Relaxed surfaces of RuRhAs2 (Pmc21)

Miller indices refer to the conventional cell with roughly a = 3.4 Å, b = 6.2 Å, c = 5.7 Å. A slab's termination, or an adsorbate's site, needn't be the most stable one. Unless it was free, the lattice is the bulk crystal's, which may come from another functional.

A (110) slab (12 As, 6 Rh and 6 Ru atoms), relaxed in RPBE:
24
Lattice="5.6387 0 0 0 7.2124 0 0 0 22.8653" pbc="T T F"
As 3.929 3.31 7.383
As 4.553 7.139 7.356
Rh 5.637 4.918 8.35
Ru 2.82 1.272 8.477
Rh 2.913 5.526 8.478
Ru 5.573 1.907 8.706
As 1.778 3.437 9.212
As 1.063 6.993 9.215
As 4.474 5.408 10.418
As 3.922 1.792 10.523
Rh 5.607 3.408 11.363
Ru 2.842 6.935 11.402
Ru 0.023 0.277 11.463
Rh 2.787 3.804 11.503
As 1.103 5.421 12.342
As 1.654 1.805 12.447
As 3.882 0.22 13.65
As 4.597 3.775 13.654
Ru 2.754 5.305 14.159
Rh 0.093 1.686 14.387
Ru 0.001 5.94 14.388
Rh 2.818 2.294 14.515
As 1.733 0.074 15.509
As 1.109 3.902 15.483

A (110) slab with H added as an adsorbate (12 As, 1 H, 6 Rh and 6 Ru atoms), relaxed in RPBE with the first 14 atoms held:
25
Lattice="5.6387 0 0 0 7.2124 0 0 0 22.8653" pbc="T T F"
As 3.929 3.31 6.133
As 4.553 7.139 6.106
Rh 5.637 4.918 7.1
Ru 2.82 1.272 7.227
Rh 2.913 5.526 7.228
Ru 5.573 1.907 7.456
As 1.778 3.437 7.962
As 1.063 6.993 7.965
As 4.474 5.408 9.168
As 3.922 1.792 9.273
Rh 5.607 3.408 10.113
Ru 0.023 0.277 10.213
Ru 2.842 6.935 10.152
Rh 2.787 3.804 10.253
As 1.085 5.427 11.104
As 1.657 1.799 11.176
As 3.905 0.169 12.375
As 4.616 3.732 12.395
Ru 2.841 5.268 13.013
Rh 0.091 1.643 13.104
Rh 2.811 2.241 13.245
Ru 0.052 5.911 13.194
As 1.081 3.824 14.225
As 1.738 0.102 14.288
H 3.303 5.202 14.564

A (110) slab with H added as an adsorbate (12 As, 1 H, 6 Rh and 6 Ru atoms), relaxed in RPBE with the first 14 atoms held:
25
Lattice="5.6387 0 0 0 7.2124 0 0 0 22.8653" pbc="T T F"
As 3.929 3.31 6.133
As 4.553 7.139 6.106
Rh 5.637 4.918 7.1
Ru 2.82 1.272 7.227
Rh 2.913 5.526 7.228
Ru 5.573 1.907 7.456
As 1.778 3.437 7.962
As 1.063 6.993 7.965
As 4.474 5.408 9.168
As 3.922 1.792 9.273
Rh 5.607 3.408 10.113
Ru 0.023 0.277 10.213
Ru 2.842 6.935 10.152
Rh 2.787 3.804 10.253
As 1.079 5.425 11.119
As 1.649 1.807 11.198
As 3.918 0.222 12.35
As 4.609 3.745 12.368
Ru 2.804 5.329 12.98
Rh 0.096 1.672 13.154
Ru 0.002 5.919 13.25
Rh 2.824 2.275 13.259
H 4.082 5.492 14.219
As 1.734 0.101 14.299
As 1.14 3.859 14.269
